Relaxed structures: amorphous SiO2/HfO2 with an oxide layer of 75% B and 25% Ac

Each slab has the added oxide between SiO2 below and HfO2 above. Learned potentials melted, quenched and relaxed it. DFT then relaxed only its middle, for up to 12 steps.

A slab (Ac2B6Hf24O108Si24), relaxed in r2SCAN:
164
Lattice="10.5 0 0 0 10.5 0 0 0 29" pbc="T T F"
O 6.974 1.133 5.175
O 1.548 0.157 5.4
O 4.211 0.313 5.356
O 9.504 0.503 5.365
O 8.792 3.213 5.365
Si 8.408 1.641 5.764
O 10.424 8.464 5.893
Si 5.689 0.572 6.026
O 9.564 5.928 6.013
Si 2.854 0.858 6.072
O 3.076 2.492 6.147
Si 0.152 10.073 6.059
Si 8.686 4.574 6.31
O 7.142 5.053 6.292
O 6.045 9.573 6.52
Si 9.586 7.378 6.79
O 4.683 4.481 6.909
O 8.088 7.968 6.89
O 5.433 1.809 7.063
Si 4.251 2.934 7.208
O 8.391 1.663 7.399
Si 5.97 5.375 7.356
O 5.741 6.997 7.435
Si 6.633 8.383 7.433
O 2.651 0.529 7.682
O 0.504 2.255 7.737
O 0.215 10.229 7.695
O 9.149 4.119 7.804
Si 9.465 2.589 8.201
Si 1.196 0.878 8.316
O 10.138 7.206 8.324
O 3.826 2.789 8.748
O 6.43 4.784 8.792
O 6.766 9.087 8.875
O 9.27 2.264 9.746
Si 0.281 7.202 9.796
O 1.198 0.817 9.895
O 1.831 7.681 10.068
O 7.032 0.876 10.227
O 2.012 3.765 10.243
O 0.186 5.658 10.232
Si 3.477 3.08 10.272
Si 6.737 9.785 10.322
Si 6.164 4.518 10.406
Si 8.03 2.024 10.752
O 4.658 4.036 10.777
O 10.024 8.176 10.829
O 7.194 3.376 10.88
Si 1.003 4.625 11.137
O 5.356 9.473 11.073
O 3.307 1.725 11.161
Si 1.958 0.828 11.316
O 7.833 9.233 11.332
O 6.401 5.777 11.368
Si 2.304 8.21 11.538
O 2.253 9.801 11.683
O 10.364 3.769 11.873
O 3.777 7.7 11.907
Si 8.943 8.32 12.017
O 8.783 1.688 12.174
O 1.935 5.324 12.256
O 0.964 1.436 12.425
O 8.443 6.844 12.427
Si 4.971 8.671 12.438
Si 10.207 2.409 12.721
Si 6.95 6.304 12.816
O 1.418 7.578 12.806
O 6.047 7.654 13.117
B 1.594 6.221 13.212
O 9.379 9.135 13.35
O 4.537 9.802 13.494
O 7.046 5.296 14.072
O 9.958 2.7 14.253
O 5.757 1.534 14.39
O 1.368 5.997 14.496
Ac 8.012 1.021 14.728
B 9.041 8.576 14.693
O 9.629 7.327 14.883
O 2.471 9.427 14.908
Si 3.963 9.969 15.025
B 4.807 2.082 15.123
Hf 1.054 8.073 15.071
O 7.759 8.899 15.135
O 4.664 3.375 15.46
O 3.795 1.122 15.639
O 10.109 9.592 15.591
Ac 9.672 4.86 15.677
Hf 6.167 4.54 15.934
O 7.81 3.177 15.955
O 5.007 9.26 15.973
O 5.321 6.28 16.109
Hf 6.401 7.897 16.302
O 1.379 7.382 16.791
O 9.252 0.847 16.929
O 7.948 6.512 16.89
B 9.737 10.084 16.853
B 3.211 1.229 17.066
O 2.927 0.037 17.559
O 3.069 2.434 17.635
O 6.582 1.002 17.854
O 9.674 3.709 17.867
O 6.498 3.98 17.913
O 9.835 9.233 17.946
Hf 7.985 2.363 18.063
O 6.818 8.638 18.116
O 2.561 5.261 18.646
Hf 1.751 7.037 18.633
Hf 8.547 7.452 18.606
O 3.534 8.031 18.566
O 10.337 6.348 18.821
Hf 2.886 3.503 19.324
O 5.211 6.407 19.257
B 4.625 7.609 19.304
Hf 6.542 10.258 19.458
O 8.444 0.852 19.576
Hf 9.807 4.56 19.648
Hf 3.048 10.04 19.553
O 4.699 0.562 19.737
O 1.346 0.652 19.711
Hf 6.312 4.825 19.707
O 8.057 5.928 19.749
Hf 10.103 10.251 19.781
O 8.099 3.41 20.016
O 1.269 8.535 20.035
O 1.047 3.49 20.129
O 4.723 3.555 20.128
O 4.978 8.611 20.175
O 8.385 8.772 20.151
O 2.978 4.62 21.782
O 6.49 4.618 21.785
O 9.986 4.62 21.785
O 2.982 9.867 21.777
O 6.49 9.868 21.779
O 9.985 9.868 21.778
O 2.981 2.091 21.977
O 6.486 2.09 21.974
O 9.983 2.092 21.979
O 2.984 7.34 21.977
O 6.482 7.338 21.973
O 9.982 7.339 21.978
Hf 1.232 3.207 22.268
Hf 4.733 3.204 22.261
Hf 8.235 3.208 22.266
Hf 1.232 8.454 22.259
Hf 4.734 8.455 22.262
Hf 8.233 8.456 22.26
Hf 2.982 0.615 23.364
Hf 6.485 0.619 23.364
Hf 9.983 0.616 23.365
Hf 2.982 5.868 23.369
Hf 6.483 5.871 23.368
Hf 9.982 5.869 23.371
O 1.235 4.572 23.745
O 4.73 4.573 23.733
O 8.238 4.574 23.743
O 1.235 9.819 23.734
O 4.734 9.823 23.732
O 8.236 9.822 23.735
O 1.232 1.762 23.794
O 4.734 1.764 23.787
O 8.232 1.766 23.793
O 1.232 7.016 23.792
O 4.734 7.016 23.795
O 8.229 7.017 23.791

A slab (Ac2B6Hf24O108Si24), relaxed in r2SCAN:
164
Lattice="10.5 0 0 0 10.5 0 0 0 29" pbc="T T F"
O 3.003 5.303 5.424
O 2.218 7.992 5.458
O 0.328 6.162 5.657
O 0.389 10.054 5.694
O 3.007 0.001 5.987
O 3.948 2.685 5.978
Si 1.937 6.441 5.962
O 8.006 0.011 6.115
O 5.602 4.932 6.204
O 9.13 8.247 6.183
Si 1.809 9.397 6.22
Si 4.059 4.326 6.27
O 8.254 5.712 6.422
Si 9.542 6.713 6.535
Si 9.46 9.825 6.478
Si 3.913 1.186 6.697
O 5.473 0.71 6.853
Si 6.841 5.403 7.202
Si 6.946 0.243 7.359
O 2.064 6.485 7.587
O 3.537 4.511 7.751
O 1.465 8.93 7.782
O 6.519 6.773 8.025
O 9.767 10.467 7.968
O 3.166 1.264 8.142
O 10.076 6.903 8.062
O 6.835 9.361 8.229
O 7.665 1.368 8.31
O 7.048 4.171 8.257
Si 1.074 7.456 8.423
Si 9.141 1.09 8.984
Si 6.793 7.977 9.084
O 10.055 2.446 9.22
Si 3.348 4.391 9.308
Si 3.271 0.626 9.647
O 2.033 3.498 9.609
O 4.797 3.789 9.646
O 3.891 9.637 9.691
Si 6.397 3.951 9.753
O 1.294 7.49 9.999
O 8.126 7.819 9.993
O 3.265 5.79 10.079
O 5.593 7.897 10.152
O 1.783 0.542 10.284
Si 0.566 3.21 10.251
O 8.877 0.399 10.391
O 4.293 1.381 10.649
O 6.606 2.648 10.74
O 10.364 4.614 10.662
O 6.806 5.192 10.706
Si 4.516 8.789 10.929
Si 2.396 6.797 10.969
Si 5.239 2.278 11.58
Si 8.322 7.699 11.603
O 3.353 7.902 11.609
O 0.819 2.427 11.653
Si 1.293 0.873 11.808
O 9.599 6.779 11.919
Si 8.955 0.113 11.963
Si 0.061 5.516 11.994
O 4.194 3.413 12.14
O 1.599 6.004 12.116
O 5.19 9.574 12.179
Si 6.575 5.567 12.284
O 8.442 9.134 12.279
O 0.015 0.078 12.358
O 7.069 7.083 12.408
O 5.013 5.554 12.718
O 2.477 0.496 12.804
O 8.093 1.176 12.771
O 5.726 1.759 13.084
B 4.422 4.386 13.1
O 7.391 4.581 13.258
O 10.285 4.593 13.307
B 7.031 1.266 13.695
Si 5.257 9.608 13.803
B 2.493 0.215 14.215
O 6.634 10.383 14.268
O 4.15 4.086 14.384
O 4.077 0.063 14.457
B 0.521 4.351 14.457
O 5.078 8.167 14.513
Hf 4.15 2.142 14.801
O 7.397 2.109 14.818
O 1.621 5.074 14.784
O 1.886 9.592 14.771
O 2.225 1.55 14.914
Hf 8.342 3.995 14.867
O 10.436 3.351 15.202
O 9.303 5.889 15.356
B 2.411 4.888 15.909
O 10.332 0.317 16.222
O 7.191 4.502 16.325
O 3.312 5.82 16.334
Hf 4.43 7.545 16.257
Ac 7.884 0.215 16.502
B 9.507 6.576 16.459
O 4.4 2.019 16.648
Hf 1.108 9.359 16.553
Hf 0.826 2.056 16.687
O 2.136 3.791 16.711
O 10.107 7.841 16.667
O 5.307 9.281 17.125
O 9.22 2.339 17.234
O 2.798 8.248 17.2
O 2.202 0.492 17.389
O 5.852 6.935 17.562
O 9.06 6.128 17.723
Hf 4.206 0.399 17.902
O 6.206 0.982 18.008
Hf 7.027 5.354 18.05
O 5.371 4.215 18.538
O 7.962 9.049 18.515
O 0.685 9.056 18.742
O 0.842 2.623 18.778
Hf 9.592 7.772 18.937
Ac 2.965 4.213 18.993
Hf 6.115 8.366 19.008
Hf 9.346 2.773 19.125
Hf 6.168 2.52 19.21
Hf 2.528 8.09 19.23
O 7.826 3.998 19.284
O 4.198 9.353 19.398
O 4.274 1.74 19.569
O 3.931 6.627 19.592
O 0.873 6.659 19.613
O 7.568 6.819 19.631
O 7.973 1.453 19.707
O 2.526 2.75 21.282
O 6.023 2.751 21.278
O 9.524 2.752 21.279
O 2.526 7.998 21.265
O 6.029 8.001 21.264
O 9.533 7.998 21.263
O 2.527 0.223 21.469
O 6.026 0.225 21.473
O 9.529 0.225 21.467
O 2.529 5.468 21.465
O 6.028 5.471 21.457
O 9.528 5.471 21.463
Hf 0.779 6.585 21.745
Hf 4.278 6.587 21.744
Hf 7.778 6.589 21.743
Hf 0.778 1.339 21.761
Hf 4.277 1.34 21.765
Hf 7.778 1.34 21.762
Hf 2.528 4.003 22.863
Hf 6.027 4.006 22.858
Hf 9.526 4.004 22.861
Hf 2.527 9.247 22.853
Hf 6.028 9.249 22.855
Hf 9.53 9.247 22.851
O 0.773 2.705 23.235
O 4.279 2.708 23.239
O 7.775 2.71 23.234
O 0.777 7.949 23.221
O 4.281 7.955 23.216
O 7.78 7.956 23.216
O 0.778 5.148 23.279
O 4.279 5.152 23.279
O 7.775 5.154 23.277
O 0.778 10.392 23.282
O 4.274 10.395 23.288
O 7.781 10.396 23.283

A slab (Ac2B6Hf24O108Si24), relaxed in r2SCAN:
164
Lattice="10.5 0 0 0 10.5 0 0 0 29" pbc="T T F"
O 5.545 3.432 5.333
O 0.218 3.483 5.328
O 7.656 1.917 5.402
O 2.867 2.865 5.367
O 0.972 0.906 5.465
O 0.403 8.743 5.522
O 8.999 10.304 5.521
O 10.279 6.094 5.639
O 8.203 4.44 5.738
Si 1.363 2.436 5.855
Si 7.058 3.302 5.95
Si 0.024 10.211 6.043
Si 9.795 4.607 6.089
O 2.228 7.192 6.051
Si 4.264 2.882 6.213
Si 7.805 0.562 6.267
Si 0.621 7.326 6.262
O 6.435 10.212 6.262
O 4.045 9.175 6.512
O 4.459 1.349 6.741
Si 5.028 10.358 7.045
Si 3.308 7.849 7.06
O 4.31 6.599 7.35
O 1.403 2.57 7.477
O 6.815 3.069 7.521
O 4.238 3.925 7.47
O 10.083 4.404 7.7
O 0.079 10.281 7.681
O 8.265 0.832 7.812
O 0.199 7.421 7.846
O 2.075 5.135 7.882
Si 3.682 5.298 8.104
Si 1.043 3.939 8.276
O 2.537 8.238 8.449
O 5.268 10.115 8.624
Si 9.358 0.05 8.733
Si 6.889 3.292 9.095
Si 1.161 7.647 9.165
O 8.504 9.312 9.315
O 6.769 4.901 9.387
O 5.783 2.328 9.744
O 4.093 5.574 9.654
O 0.869 3.63 9.817
O 8.217 2.898 9.934
O 9.991 0.866 9.99
O 3.369 2.844 10.081
O 8.438 6.876 10.141
O 4.412 8.223 10.226
O 0.217 8.526 10.16
Si 5.102 9.704 10.169
O 1.487 6.455 10.271
Si 9.109 8.323 10.438
Si 7.355 5.788 10.614
O 4.112 0.396 10.711
Si 4.555 1.945 10.694
Si 4.492 6.712 10.742
Si 2.007 3.152 10.856
O 6.332 9.661 11.156
O 6.028 6.474 11.318
Si 0.011 1.323 11.452
O 1.556 1.763 11.508
Si 8.314 3.22 11.525
O 8.092 4.825 11.699
O 2.221 4.383 11.825
Si 1.941 5.976 11.786
O 9.738 2.661 11.993
O 3.45 6.595 11.983
O 8.825 8.62 12.002
O 4.845 2.379 12.252
O 7.202 2.494 12.425
O 10.401 0.16 12.526
B 5.984 2.517 12.995
O 0.995 6.17 13.077
Si 9.296 9.712 13.182
Ac 6.227 8.852 13.36
O 7.964 10.347 13.734
O 5.821 2.756 14.339
O 10.108 8.832 14.286
O 2.05 3.647 14.382
O 4.536 7.303 14.497
Hf 0.414 5.038 14.684
O 8.967 4.644 14.884
O 8.069 7.652 14.891
B 9.465 7.823 14.898
B 1.698 2.636 15.263
O 4.352 9.522 15.315
Ac 3.96 5.062 15.412
B 4.351 8.16 15.548
O 2.521 1.629 15.642
B 6.043 2.357 15.646
O 10.135 6.835 15.566
O 0.442 2.89 15.847
O 6.929 1.413 16.063
Hf 8.155 5.949 16.081
O 6.236 5.657 16.296
O 1.429 5.174 16.45
O 5.196 2.994 16.515
Hf 3.608 0.355 16.777
O 4.303 7.612 16.811
B 6.753 0.585 17.201
O 5.513 0.181 17.518
Hf 0.325 3.921 17.597
O 9.131 5.062 17.735
O 2.498 9.587 17.66
O 7.883 0.14 17.9
O 4.044 5.066 17.933
Hf 5.484 6.651 18.099
O 7.408 7.381 18.078
O 10.249 8.86 18.156
O 3.492 1.835 18.334
Hf 5.188 3.247 18.545
O 0.158 2.034 18.553
O 6.907 2.364 18.854
O 6.419 4.962 18.977
Hf 8.575 8.873 18.972
O 1.567 4.088 19.121
Hf 1.433 9.005 19.188
Hf 8.741 1.743 19.271
O 1.79 7.108 19.467
Hf 8.244 5.406 19.559
Hf 2.914 5.551 19.626
Hf 2.095 2.074 19.748
O 4.479 6.909 19.852
O 9.159 3.677 20.002
O 9.108 7.156 20.031
O 9.24 0.021 20.066
O 2.057 0.183 20.094
O 3.899 3.604 20.099
O 0.529 1.902 21.627
O 5.778 1.901 21.625
O 0.53 5.402 21.628
O 5.78 5.403 21.627
O 0.53 8.901 21.626
O 5.78 8.901 21.627
O 3.251 1.9 21.821
O 8.501 1.899 21.82
O 3.251 5.398 21.822
O 8.502 5.398 21.822
O 3.252 8.897 21.822
O 8.501 8.899 21.822
Hf 4.364 0.149 22.109
Hf 9.615 0.149 22.109
Hf 4.365 3.648 22.11
Hf 9.617 3.648 22.11
Hf 4.366 7.148 22.111
Hf 9.616 7.149 22.11
Hf 1.779 1.897 23.21
Hf 7.028 1.897 23.21
Hf 1.779 5.397 23.212
Hf 7.03 5.397 23.212
Hf 1.78 8.896 23.212
Hf 7.029 8.896 23.21
O 2.925 0.147 23.632
O 8.175 0.147 23.633
O 0.483 0.151 23.583
O 5.733 0.152 23.583
O 2.925 3.647 23.636
O 8.175 3.647 23.634
O 0.483 3.651 23.584
O 5.734 3.651 23.582
O 2.924 7.145 23.635
O 8.174 7.146 23.634
O 0.483 7.152 23.586
O 5.733 7.151 23.585

A slab (Ac2B6Hf24O108Si24), relaxed in r2SCAN:
164
Lattice="10.5 0 0 0 10.5 0 0 0 29" pbc="T T F"
O 1.528 5.65 5.315
O 10.086 7.745 5.415
O 2.357 2.89 5.517
O 7.409 8.107 5.503
O 4.692 8.739 5.456
O 2.846 0.21 5.564
O 0.362 1.265 5.59
O 3.949 4.829 5.94
O 2.122 8.178 5.935
Si 0.961 7.053 5.997
O 8.904 10.155 5.984
Si 1.901 1.433 6.079
Si 2.369 4.428 6.07
Si 8.849 8.543 6.136
O 8.444 2.309 6.216
O 6.804 4.389 6.229
Si 3.306 9.261 6.163
Si 5.981 8.136 6.266
Si 9.491 1.085 6.436
Si 5.364 5.053 6.71
O 5.612 6.641 6.75
Si 8.04 3.655 7.039
O 9.398 4.539 7.291
O 1.598 4.3 7.526
O 0.579 6.617 7.514
O 6.166 9.104 7.574
O 1.927 1.31 7.711
O 8.875 8.168 7.71
O 3.611 9.394 7.762
O 9.86 1.13 8.023
Si 0.256 5.11 8.029
O 5.057 4.369 8.141
O 7.438 3.297 8.517
Si 4.966 9.235 8.653
Si 0.757 1.27 8.828
Si 9.678 8.965 9.119
Si 6.102 3.841 9.27
O 0.464 10.11 9.282
O 4.847 7.856 9.547
O 0.096 5.023 9.627
O 5.262 10.403 9.688
O 10.435 7.743 9.843
O 0.971 2.411 9.875
O 5.259 2.637 9.931
O 8.509 9.412 10.203
O 6.523 4.942 10.384
O 2.521 7.908 10.566
Si 4.071 7.657 10.969
Si 1 7.843 11.059
Si 10.388 5.172 11.234
Si 4.497 2.519 11.337
O 3.065 3.263 11.342
Si 5.297 10.337 11.301
Si 1.536 2.735 11.358
O 8.825 5.215 11.611
Si 7.264 5.656 11.649
Si 8.329 10.08 11.684
O 6.81 0.124 11.791
O 9.541 0.668 11.841
O 4.29 0.989 11.768
O 0.681 6.453 11.842
O 6.946 7.169 11.934
O 4.666 8.956 11.898
O 0.556 3.863 11.95
O 4.217 6.455 11.993
O 0.771 9.148 11.984
O 1.537 1.312 12.091
O 5.586 3.087 12.363
Si 0.473 0.157 12.463
O 6.654 4.999 13.136
O 8.545 9.323 13.132
B 5.751 3.985 13.318
Ac 5.442 7.192 13.886
O 0.589 0.107 14.054
O 5.013 3.924 14.484
O 7.986 7.367 14.627
Si 8.183 8.971 14.652
O 4.776 1.492 14.829
O 7.532 1.691 15.066
O 6.669 9.492 15.094
B 5.008 2.759 15.225
B 8.581 2.495 15.333
O 1.621 7.349 15.321
O 8.52 3.848 15.418
O 10.358 5.748 15.495
O 9.777 1.937 15.731
B 2.552 8.236 15.789
O 9.241 9.465 15.839
Hf 0.435 0.274 15.945
Hf 8.264 5.845 15.856
B 0.855 6.469 16.043
Hf 6.176 0.686 16.058
O 6.302 5.7 16.117
O 2.192 9.543 16.104
O 3.814 7.965 16.21
O 5.489 2.828 16.543
O 1.34 1.643 17.22
Ac 0.099 3.789 17.204
O 8.622 7.246 17.324
O 1.098 6.189 17.385
O 4.617 0.411 17.598
Hf 6.036 4.433 17.643
O 7.702 0.367 17.675
O 8.106 4.808 17.835
O 4.259 5.188 17.848
Hf 3.352 9.352 17.865
O 0.413 9.927 17.902
Hf 9.034 9.163 18.052
O 5.024 8.431 18.764
O 9.739 2.362 18.978
O 2.607 7.814 18.965
Hf 0.957 1.092 19.133
O 6.178 2.584 19.117
O 7.327 8.412 19.137
Hf 8.213 6.38 19.192
B 6.159 9.074 19.206
Hf 7.978 1.486 19.322
Hf 4.335 1.564 19.317
O 2.626 2.429 19.319
Hf 4.201 6.454 19.28
Hf 0.966 6.672 19.356
O 9.84 7.828 19.422
O 6.21 5.62 19.582
O 2.792 10.431 19.593
O 9.865 5.275 19.733
O 6.104 10.349 19.78
O 9.421 10.493 19.792
O 2.577 5.4 19.865
O 0.925 1.212 21.415
O 4.426 1.211 21.416
O 7.928 1.213 21.416
O 0.928 6.46 21.414
O 4.427 6.461 21.411
O 7.927 6.463 21.414
O 0.931 3.935 21.61
O 4.429 3.934 21.611
O 7.929 3.936 21.609
O 0.933 9.186 21.612
O 4.429 9.184 21.612
O 7.929 9.186 21.61
Hf 2.68 5.049 21.898
Hf 6.179 5.05 21.897
Hf 9.68 5.049 21.896
Hf 2.682 10.299 21.901
Hf 6.179 10.3 21.901
Hf 9.681 10.299 21.899
Hf 0.93 2.463 22.999
Hf 4.429 2.464 23.001
Hf 7.93 2.464 22.999
Hf 0.93 7.713 22.998
Hf 4.429 7.712 22.998
Hf 7.928 7.713 22.998
O 2.677 1.171 23.371
O 6.179 1.171 23.371
O 9.68 1.167 23.371
O 2.68 3.612 23.428
O 6.18 3.611 23.425
O 9.68 3.609 23.422
O 2.681 6.42 23.368
O 6.178 6.42 23.368
O 9.678 6.417 23.368
O 2.68 8.861 23.43
O 6.179 8.861 23.427
O 9.68 8.857 23.422

A slab (Ac2B6Hf24O108Si24), relaxed in r2SCAN:
164
Lattice="10.5 0 0 0 10.5 0 0 0 29" pbc="T T F"
O 2.196 9.582 5.262
O 3.457 1.497 5.401
O 4.907 9.695 5.42
O 2.229 6.995 5.547
O 3.56 4.339 5.644
O 10.252 8.343 5.777
Si 3.481 10.419 5.832
Si 1.383 8.343 5.981
O 7.583 8.795 6.032
Si 3.714 2.834 6.331
Si 2.72 5.62 6.311
O 10.402 2.577 6.542
Si 6.082 9.27 6.497
O 9.355 0.16 6.617
O 1.267 4.969 6.631
Si 9.071 9.065 6.688
O 5.261 2.635 6.851
O 6.335 0.138 7.312
Si 0.986 3.529 7.306
Si 9.438 1.567 7.398
O 2.467 2.821 7.428
O 5.471 8.047 7.361
O 3.37 10.364 7.473
O 7.912 2.169 7.551
O 3.667 6.087 7.557
O 1.453 8.596 7.587
Si 6.341 1.71 7.668
O 9.073 8.654 8.277
Si 4.519 7.212 8.37
Si 2.511 9.425 8.491
O 0.241 3.894 8.679
O 10.253 1.353 8.792
O 9.43 6.233 9.017
O 3.45 8.221 9.081
O 5.834 1.8 9.172
O 5.352 6.535 9.586
Si 8.998 7.706 9.572
O 1.742 10.231 9.628
Si 9.941 4.829 9.705
Si 0.597 0.817 10.019
O 7.49 7.886 10.143
O 8.639 4.052 10.246
O 1.372 2.034 10.702
Si 5.552 2.064 10.706
Si 6.324 6.983 10.822
O 10 8.105 10.802
O 0.481 5.077 10.939
O 3.966 2.119 10.969
O 10.076 0.185 11.086
O 6.224 3.438 11.153
O 6.219 0.83 11.528
Si 7.584 4.235 11.485
O 7.1 5.778 11.537
Si 2.582 2.135 11.766
Si 10.21 9.29 11.89
O 5.479 7.734 11.982
Si 1.335 4.878 12.268
O 2.279 3.6 12.396
O 1.133 9.226 12.632
O 8.266 3.772 12.836
O 2.013 6.293 12.775
O 2.517 0.945 12.861
O 9.084 9.302 13.043
Si 6.295 0.758 13.129
O 3.579 8.989 13.307
Si 5.084 8.431 13.386
Si 2.301 9.946 13.495
O 6.013 9.749 13.597
O 7.79 1.011 13.732
O 5.253 1.833 13.704
O 0.399 5.012 13.671
B 1.112 6.269 13.834
Si 8.742 10.279 14.29
O 4.334 3.959 14.379
B 4.912 2.812 14.621
O 0.916 7.142 14.794
O 5.412 7.638 14.774
O 9.97 0.657 14.908
Ac 9.184 3.401 14.853
O 1.974 10.118 15.081
O 8.126 9.358 15.43
O 7.515 5.067 15.637
O 5.353 2.564 15.959
B 6.146 1.474 16.234
O 5.727 0.217 16.288
Ac 4.974 5.324 16.251
B 8.336 5.898 16.326
Hf 6.419 8.83 16.269
Hf 0.738 0.322 16.424
O 7.526 1.796 16.374
O 9.698 5.567 16.402
O 1.279 2.267 16.518
Hf 0.575 7.116 16.766
O 7.906 7.066 16.954
O 2.461 6.952 17.242
O 0.087 9.004 17.247
B 1.552 3.214 17.459
O 5.356 7.504 17.469
O 9.497 1.432 17.588
B 8.153 1.595 17.582
O 2.789 3.699 17.669
O 6.594 5.039 18.229
O 7.125 9.205 18.201
O 0.463 3.598 18.319
O 3.689 9.578 18.336
O 1.197 0.205 18.734
O 7.341 1.718 18.701
Hf 3.708 7.584 18.712
O 0.064 6.881 18.774
O 4.242 5.653 18.885
Hf 7.131 7.041 18.923
Hf 0.025 1.711 19.449
Hf 0.017 8.928 19.387
Hf 7.136 3.781 19.578
Hf 3.375 4.131 19.593
Hf 10.428 5.088 19.719
O 8.392 5.531 19.79
Hf 7.138 10.307 19.783
Hf 3.299 0.065 19.882
O 9.261 0.172 19.858
O 8.649 8.176 20.049
O 1.965 8.447 20.041
O 5.24 0.391 20.073
O 2.018 2.236 20.114
O 9.076 3.042 20.11
O 5.271 3.208 20.09
O 1.834 5.26 20.112
O 5.515 7.808 20.057
O 0.103 4.135 21.717
O 3.602 4.133 21.718
O 7.104 4.135 21.717
O 0.102 9.383 21.699
O 3.599 9.382 21.698
O 7.101 9.383 21.701
O 0.104 1.612 21.908
O 3.607 1.609 21.907
O 7.106 1.611 21.909
O 0.103 6.856 21.9
O 3.604 6.857 21.902
O 7.103 6.856 21.901
Hf 1.856 2.726 22.203
Hf 5.355 2.725 22.204
Hf 8.854 2.727 22.203
Hf 1.853 7.974 22.183
Hf 5.354 7.974 22.183
Hf 8.854 7.972 22.184
Hf 0.104 0.137 23.287
Hf 3.605 0.135 23.286
Hf 7.105 0.137 23.288
Hf 0.103 5.393 23.296
Hf 3.603 5.394 23.297
Hf 7.103 5.393 23.298
O 1.855 1.287 23.723
O 5.357 1.286 23.726
O 8.855 1.286 23.725
O 1.851 4.101 23.672
O 5.353 4.102 23.672
O 8.852 4.101 23.672
O 1.852 6.543 23.717
O 5.353 6.544 23.719
O 8.853 6.543 23.718
O 1.855 9.348 23.652
O 5.352 9.348 23.65
O 8.857 9.346 23.651

A slab (Ac2B6Hf24O108Si24), relaxed in r2SCAN:
164
Lattice="10.5 0 0 0 10.5 0 0 0 29" pbc="T T F"
O 2.8 1.732 5.181
O 3.78 4.45 5.274
O 2.109 9.531 5.414
O 5.702 6.305 5.529
O 2.849 6.98 5.606
Si 4.111 5.93 5.925
Si 3.501 2.99 5.963
O 8.087 7.658 6
Si 2.239 0.499 6.112
O 0.204 7.961 6.312
Si 1.842 8.138 6.255
O 8.111 5.045 6.402
Si 7.133 6.383 6.401
O 0.777 1.049 6.538
O 4.866 2.257 6.453
O 9.102 10.183 6.517
O 8.94 2.442 6.826
Si 9.228 8.556 6.769
Si 9.775 1.052 7.126
O 2.535 3.349 7.228
O 3.264 0.193 7.393
Si 8.142 3.76 7.427
O 4.159 5.885 7.549
O 6.579 3.515 7.705
O 2.259 8.384 7.824
Si 5.511 2.351 7.928
O 6.653 6.576 7.944
O 4.837 8.443 7.957
Si 3.508 9.333 8.287
Si 5.133 6.892 8.392
O 8.918 8.432 8.36
O 6.283 1.079 8.573
O 9.939 0.973 8.746
Si 2.794 3.078 8.797
O 8.663 4.085 8.938
O 4.367 2.756 8.996
O 1.873 1.751 9.089
Si 0.582 1.237 9.76
O 2.329 4.175 9.835
Si 8.517 8.667 9.904
O 3.479 9.706 9.854
O 5.058 6.805 9.989
Si 6.786 0.85 10.12
O 7.807 10.118 10.061
O 6.619 4.853 10.349
O 7.601 7.427 10.322
Si 7.892 3.872 10.401
O 7.468 2.278 10.553
Si 6.429 6.404 10.805
O 9.867 8.775 10.799
O 5.559 0.348 11.069
O 0.541 5.303 11.234
Si 4.015 10.404 11.238
O 0.51 1.114 11.303
O 3.179 1.29 11.384
Si 1.991 4.619 11.391
O 8.758 4.357 11.664
O 3.021 5.513 12.138
Si 1.859 1.625 12.235
O 1.722 3.2 12.277
Si 9.886 5.333 12.385
O 6.421 6.602 12.358
Si 10.044 8.43 12.398
O 3.584 9.529 12.542
O 9.519 6.915 12.579
O 1.127 8.631 12.763
O 9.201 9.496 13.252
O 1.771 0.653 13.512
B 5.752 6.314 13.525
Si 2.239 9.552 13.516
O 10.314 4.745 13.789
O 5.318 5.141 13.914
O 5.432 7.519 14.198
Ac 3.099 5.723 14.533
Si 8.896 9.941 14.807
O 2.47 8.983 14.993
O 7.322 9.718 15.033
O 9.352 0.94 15.121
O 2.187 3.725 15.381
Ac 10.219 3.102 15.516
B 5.306 7.632 15.558
O 9.743 8.855 15.723
B 6.129 9.94 15.654
O 5.559 0.644 15.827
B 2.698 2.713 16.141
O 5.451 8.832 16.156
O 1.755 1.704 16.345
O 4.834 6.561 16.263
B 2.055 8.549 16.304
O 1.923 7.18 16.442
O 8.441 6.945 16.463
B 9.432 7.85 16.592
O 3.911 2.693 16.738
O 1.899 9.385 17.35
Hf 5.13 1.358 17.642
O 10.133 7.72 17.831
O 6.922 2.429 17.898
O 10.025 2.416 17.911
Hf 1.341 0.885 18.104
O 3.103 5.044 18.092
O 6.755 5.038 18.091
O 10.28 5.175 18.105
O 10.039 10.399 18.146
Hf 4.944 6.151 18.225
O 6.781 10.425 18.167
O 3.418 0.486 18.42
Hf 1.511 6.434 18.383
Hf 8.31 6.377 18.442
Hf 8.433 1.171 18.509
O 6.418 7.468 18.617
O 3.601 7.524 18.757
O 1.603 2.567 19.345
O 4.897 2.604 19.443
Hf 3.115 9.261 19.549
Hf 3.219 3.739 19.645
Hf 6.714 3.666 19.569
Hf 10.25 3.737 19.551
Hf 10.198 8.982 19.599
Hf 6.784 9.106 19.656
O 1.337 7.813 19.79
O 8.533 7.835 19.826
O 8.478 2.548 19.951
O 8.491 5.039 20.049
O 1.376 10.353 20.045
O 1.452 5.038 20.099
O 4.963 5.083 20.075
O 4.968 9.865 20.149
O 8.459 10.348 20.13
O 3.204 3.87 21.745
O 6.704 3.869 21.747
O 10.203 3.871 21.748
O 3.204 9.119 21.746
O 6.703 9.12 21.746
O 10.203 9.121 21.745
O 3.204 1.146 21.941
O 6.704 1.147 21.943
O 10.204 1.148 21.942
O 3.204 6.397 21.943
O 6.705 6.396 21.943
O 10.205 6.399 21.939
Hf 1.453 0.035 22.227
Hf 4.954 0.034 22.23
Hf 8.453 0.035 22.23
Hf 1.453 5.285 22.23
Hf 4.954 5.285 22.23
Hf 8.454 5.284 22.23
Hf 3.204 2.62 23.329
Hf 6.704 2.622 23.331
Hf 10.204 2.62 23.331
Hf 3.204 7.87 23.33
Hf 6.705 7.869 23.33
Hf 10.204 7.869 23.328
O 1.457 3.915 23.703
O 4.95 3.915 23.703
O 8.451 3.916 23.705
O 1.452 9.165 23.701
O 4.953 9.164 23.703
O 8.453 9.165 23.703
O 1.453 1.474 23.753
O 4.954 1.474 23.754
O 8.454 1.476 23.755
O 1.453 6.724 23.755
O 4.955 6.724 23.755
O 8.456 6.724 23.755
